Relaxed crystal structures

Sr3TiGeO7 (I4mm), relaxed in r2SCAN:
{"group": "I4mm", "cell": {"a": 3.874, "c": 20.076}, "sites": [["Sr", "2a", 0, 0, 0.499], ["Sr", "2a", 0, 0, 0.3194], ["Sr", "2a", 0, 0, 0.6871], ["Ti", "2a", 0, 0, 0.0982], ["Ge", "2a", 0, 0, 0.9045], ["O", "2a", 0, 0, -0.0023], ["O", "4b", 0, 0.5, 0.0969], ["O", "4b", 0, 0.5, 0.9059], ["O", "2a", 0, 0, 0.1948], ["O", "2a", 0, 0, 0.8108]]}

Sr18NiTi8O36 (Fmmm), relaxed in r2SCAN:
{"group": "Fmmm", "cell": {"a": 49.245, "b": 5.473, "c": 12.579}, "sites": [["Ni", "4a", 0, 0, 0], ["Ti", "8g", 0.1103, 0, 0], ["Ti", "8g", 0.222, 0, 0], ["Ti", "8g", 0.3339, 0, 0], ["Ti", "8g", 0.4457, 0, 0], ["Sr", "8i", 0, 0, 0.3557], ["Sr", "16n", 0.1101, 0, 0.3543], ["Sr", "16n", 0.222, 0, 0.3546], ["Sr", "16n", 0.3339, 0, 0.3546], ["Sr", "16n", 0.446, 0, 0.3558], ["O", "8i", 0, 0, 0.1551], ["O", "16n", 0.1103, 0, 0.1576], ["O", "16n", 0.222, 0, 0.158], ["O", "16n", 0.3339, 0, 0.1579], ["O", "16n", 0.4455, 0, 0.1578], ["O", "16o", 0.0265, 0.2437, 0], ["O", "16o", 0.0822, 0.2519, 0], ["O", "16o", 0.1381, 0.2499, 0], ["O", "16o", 0.1941, 0.25, 0], ["O", "8e", 0.25, 0.25, 0]]}

Sr18NiTi6Ge2O36 (Fmmm), relaxed in r2SCAN:
{"group": "Fmmm", "cell": {"a": 16.412, "b": 5.472, "c": 37.499}, "sites": [["Ni", "4a", 0, 0, 0], ["Ge", "8g", 0.332, 0, 0], ["Ti", "8i", 0, 0, 0.3343], ["Ti", "16n", 0.3333, 0, 0.3342], ["Sr", "8i", 0, 0, 0.1167], ["Sr", "16n", 0.3332, 0, 0.1165], ["Sr", "8i", 0, 0, 0.2149], ["Sr", "16n", 0.3334, 0, 0.2148], ["Sr", "8i", 0, 0, 0.454], ["Sr", "16n", 0.337, 0, 0.4534], ["O", "8i", 0, 0, 0.0514], ["O", "16n", 0.3342, 0, 0.0498], ["O", "8i", 0, 0, 0.281], ["O", "16n", 0.3333, 0, 0.281], ["O", "8i", 0, 0, 0.3871], ["O", "16n", 0.3332, 0, 0.3873], ["O", "16o", 0.0823, 0.2467, 0], ["O", "8e", 0.25, 0.25, 0], ["O", "32p", 0.0834, 0.2499, 0.3342], ["O", "16j", 0.25, 0.25, 0.3343]]}

Sr18PdTi6Ge2O36 (Fmmm), relaxed in r2SCAN:
{"group": "Fmmm", "cell": {"a": 16.48, "b": 5.492, "c": 37.55}, "sites": [["Pd", "4a", 0, 0, 0], ["Ge", "8g", 0.3304, 0, 0], ["Ti", "8i", 0, 0, 0.334], ["Ti", "16n", 0.3332, 0, 0.3338], ["Sr", "8i", 0, 0, 0.1179], ["Sr", "16n", 0.3331, 0, 0.117], ["Sr", "8i", 0, 0, 0.215], ["Sr", "16n", 0.3334, 0, 0.2149], ["Sr", "8i", 0, 0, 0.4532], ["Sr", "16n", 0.335, 0, 0.4528], ["O", "8i", 0, 0, 0.054], ["O", "16n", 0.3319, 0, 0.0503], ["O", "8i", 0, 0, 0.2809], ["O", "16n", 0.3333, 0, 0.2809], ["O", "8i", 0, 0, 0.3867], ["O", "16n", 0.3327, 0, 0.3867], ["O", "16o", 0.0857, 0.2556, 0], ["O", "8e", 0.25, 0.25, 0], ["O", "32p", 0.0835, 0.2499, 0.3339], ["O", "16j", 0.25, 0.25, 0.3339]]}

Sr18NiTi8O36 (C2/m), relaxed in r2SCAN:
{"group": "C2/m", "cell": {"a": 16.421, "b": 12.575, "c": 8.654, "beta": 108.44}, "sites": [["Ni", "2a", 0, 0, 0], ["Ti", "4i", 0.2208, 0, 0.332], ["Ti", "4i", 0.8897, 0, 0.332], ["Ti", "4i", 0.5556, 0, 0.333], ["Ti", "4i", 0.3329, 0, 0], ["Sr", "4g", 0, 0.3538, 0], ["Sr", "8j", 0.2227, 0.3545, 0.3331], ["Sr", "8j", 0.8886, 0.3542, 0.3332], ["Sr", "8j", 0.5546, 0.3559, 0.3291], ["Sr", "8j", 0.3359, 0.3557, 0.0001], ["O", "4g", 0, 0.155, 0], ["O", "8j", 0.221, 0.1576, 0.3331], ["O", "8j", 0.889, 0.1576, 0.3308], ["O", "8j", 0.5561, 0.1581, 0.3333], ["O", "8j", 0.3348, 0.1579, 0.0009], ["O", "4i", 0.1075, 0, 0.162], ["O", "4i", 0.445, 0, 0.1673], ["O", "4i", 0.7779, 0, 0.1656], ["O", "4i", 0.9462, 0, 0.1614], ["O", "4i", 0.2771, 0, 0.1668], ["O", "4i", 0.6113, 0, 0.1668], ["O", "4i", 0.3315, 0, 0.4982], ["O", "4i", 0.1653, 0, 0.5014], ["O", "2c", 0, 0, 0.5], ["O", "2d", 0.5, 0, 0.5]]}

Sr18NiTi6Ge2O36 (Fmmm), relaxed in r2SCAN:
{"group": "Fmmm", "cell": {"a": 48.992, "b": 5.446, "c": 12.553}, "sites": [["Ni", "4a", 0, 0, 0], ["Ti", "8g", 0.1113, 0, 0], ["Ti", "8g", 0.2217, 0, 0], ["Ge", "8g", 0.3336, 0, 0], ["Ti", "8g", 0.4453, 0, 0], ["Sr", "8i", 0, 0, 0.3556], ["Sr", "16n", 0.1106, 0, 0.3547], ["Sr", "16n", 0.2221, 0, 0.3551], ["Sr", "16n", 0.3336, 0, 0.3536], ["Sr", "16n", 0.4455, 0, 0.3558], ["O", "8i", 0, 0, 0.1552], ["O", "16n", 0.111, 0, 0.1577], ["O", "16n", 0.2219, 0, 0.158], ["O", "16n", 0.3336, 0, 0.1536], ["O", "16n", 0.4451, 0, 0.1579], ["O", "16o", 0.0267, 0.2438, 0], ["O", "16o", 0.0828, 0.2508, 0], ["O", "16o", 0.1391, 0.2538, 0], ["O", "16o", 0.1937, 0.2538, 0], ["O", "8e", 0.25, 0.25, 0]]}

Sr18NiTi6Si2O36 (Fmmm), relaxed in r2SCAN:
{"group": "Fmmm", "cell": {"a": 16.329, "b": 5.439, "c": 37.407}, "sites": [["Ni", "4a", 0, 0, 0], ["Si", "8g", 0.3279, 0, 0], ["Ti", "8i", 0, 0, 0.3349], ["Ti", "16n", 0.3332, 0, 0.3346], ["Sr", "8i", 0, 0, 0.116], ["Sr", "16n", 0.333, 0, 0.1152], ["Sr", "8i", 0, 0, 0.2148], ["Sr", "16n", 0.3335, 0, 0.2147], ["Sr", "8i", 0, 0, 0.4551], ["Sr", "16n", 0.3371, 0, 0.4542], ["O", "8i", 0, 0, 0.0512], ["O", "16n", 0.3317, 0, 0.0466], ["O", "8i", 0, 0, 0.2812], ["O", "16n", 0.3333, 0, 0.2812], ["O", "8i", 0, 0, 0.3879], ["O", "16n", 0.3328, 0, 0.388], ["O", "16o", 0.0845, 0.2522, 0], ["O", "8e", 0.25, 0.25, 0], ["O", "32p", 0.0835, 0.2498, 0.3348], ["O", "16j", 0.25, 0.25, 0.3348]]}

Sr17LaCoTi6Ge2O36 (I4mm), relaxed in r2SCAN:
{"group": "I4mm", "cell": {"a": 3.866, "c": 112.687}, "sites": [["Co", "2a", 0, 0, -0.0004], ["La", "2a", 0, 0, 0.5149], ["Ge", "2a", 0, 0, 0.5545], ["Ge", "2a", 0, 0, 0.4455], ["Ti", "2a", 0, 0, 0.1099], ["Ti", "2a", 0, 0, 0.8902], ["Ti", "2a", 0, 0, 0.666], ["Ti", "2a", 0, 0, 0.3342], ["Ti", "2a", 0, 0, 0.222], ["Ti", "2a", 0, 0, 0.7781], ["Sr", "2a", 0, 0, 0.4843], ["Sr", "2a", 0, 0, 0.0702], ["Sr", "2a", 0, 0, 0.0391], ["Sr", "2a", 0, 0, 0.9612], ["Sr", "2a", 0, 0, 0.9299], ["Sr", "2a", 0, 0, 0.6262], ["Sr", "2a", 0, 0, 0.5935], ["Sr", "2a", 0, 0, 0.3739], ["Sr", "2a", 0, 0, 0.4067], ["Sr", "2a", 0, 0, 0.1823], ["Sr", "2a", 0, 0, 0.1496], ["Sr", "2a", 0, 0, 0.8178], ["Sr", "2a", 0, 0, 0.8505], ["Sr", "2a", 0, 0, 0.7384], ["Sr", "2a", 0, 0, 0.7057], ["Sr", "2a", 0, 0, 0.2618], ["Sr", "2a", 0, 0, 0.2945], ["O", "2a", 0, 0, 0.0178], ["O", "2a", 0, 0, 0.9829], ["O", "2a", 0, 0, 0.5713], ["O", "2a", 0, 0, 0.5376], ["O", "2a", 0, 0, 0.4622], ["O", "2a", 0, 0, 0.4286], ["O", "2a", 0, 0, 0.1275], ["O", "2a", 0, 0, 0.0921], ["O", "2a", 0, 0, 0.8724], ["O", "2a", 0, 0, 0.9078], ["O", "2a", 0, 0, 0.6836], ["O", "2a", 0, 0, 0.6482], ["O", "2a", 0, 0, 0.3164], ["O", "2a", 0, 0, 0.3518], ["O", "2a", 0, 0, 0.2396], ["O", "2a", 0, 0, 0.2042], ["O", "2a", 0, 0, 0.7603], ["O", "2a", 0, 0, 0.7957], ["O", "4b", 0, 0.5, 0.001], ["O", "4b", 0, 0.5, 0.0545], ["O", "4b", 0, 0.5, 0.9454], ["O", "4b", 0, 0.5, 0.1098], ["O", "4b", 0, 0.5, 0.8902], ["O", "4b", 0, 0.5, 0.1659], ["O", "4b", 0, 0.5, 0.8341], ["O", "4b", 0, 0.5, 0.222], ["O", "4b", 0, 0.5, 0.778]]}
